Relaxed structures from a DFT study of the aqueous oxidation of the Si-Si bond of SiF3-SiH3 (a cluster model of silicon) by peracetic acid; 3 further explicit waters, multistep oxidation

They can include metastable forms and fragments. Learned potentials proposed many of the starting structures.

The reactants' complex (2 C, 3 F, 13 H, 6 O and 2 Si atoms, singlet), relaxed in B3LYP-D4 in a continuum of water:
26
pbc="F F F"
F -1.073 -0.781 0.09
Si -1.75 -0.42 -1.319
F -3.258 -0.966 -1.099
F -1.989 1.165 -1.376
Si -0.853 -1.438 -3.211
O 0.96 2.031 0.723
O -0.375 2.004 1.231
C -0.543 1.128 2.245
C -1.952 1.178 2.752
O 0.342 0.418 2.677
O 2.573 -1.248 -0.845
O 2.847 -0.406 1.728
O 0.738 0.572 -1.471
H -0.454 -0.385 -4.172
H -1.89 -2.311 -3.813
H 0.313 -2.249 -2.792
H 1.98 -0.044 2.018
H -2.334 0.149 2.815
H -2.599 1.787 2.11
H -1.935 1.602 3.768
H 1.447 -0.116 -1.314
H 2.174 -2.131 -0.857
H 3.06 -1.092 2.379
H 2.688 -1.025 0.115
H 0.865 1.501 -0.132
H 1.017 1.078 -2.25

The products' complex (2 C, 3 F, 13 H, 6 O and 2 Si atoms, singlet), relaxed in B3LYP-D4 in a continuum of water:
26
pbc="F F F"
F 2.993 1.735 -0.645
Si 1.484 1.173 -0.843
F 1.503 1.546 -2.477
F 1.397 -0.418 -1.164
Si -1.002 2.908 -1.357
O 0.162 2.081 -0.525
O -0.325 -2.437 0.861
C -0.995 -1.99 -0.067
C -1.22 -2.709 -1.363
O -1.589 -0.808 -0.01
O 1.506 0.749 0.968
O -0.899 0.677 2.126
O 2.257 -1.644 1.611
H -2.019 3.327 -0.366
H -0.419 4.104 -2.01
H -1.628 2.035 -2.378
H 2.417 -1.762 2.56
H -2.298 -2.761 -1.58
H -0.789 -3.716 -1.324
H -0.748 -2.132 -2.174
H 0.618 0.8 1.421
H 1.898 -0.15 1.236
H -1.394 1.508 2.212
H -0.916 0.267 3.007
H 1.381 -2.051 1.441
H -1.375 -0.329 0.84

An intermediate (2 C, 3 F, 13 H, 6 O and 2 Si atoms, singlet), relaxed in B3LYP-D4 in a continuum of water:
26
pbc="F F F"
F 0.559 -0.71 2.519
Si -0.632 -1.501 1.716
F -1.391 -1.918 3.18
F -0.149 -3.048 1.463
Si -2.702 -0.636 0.992
O 0.039 -0.961 0.126
O 1.441 -1.295 -0.075
C 2.25 -0.226 -0.047
C 3.678 -0.63 -0.259
O 1.869 0.917 0.133
O -1.404 2.123 -1.74
O -0.667 -0.185 -2.393
O -0.521 2.126 0.593
H -3.129 0.424 1.945
H -3.698 -1.74 1.079
H -2.759 -0.083 -0.381
H -0.472 -0.568 -1.501
H 4.103 -0.005 -1.058
H 3.775 -1.692 -0.514
H 4.231 -0.421 0.67
H -1.04 2.193 -0.744
H -0.938 2.787 -2.279
H -1.388 -0.724 -2.757
H -1.121 1.168 -2.082
H 0.314 1.602 0.503
H -0.249 3.002 0.91
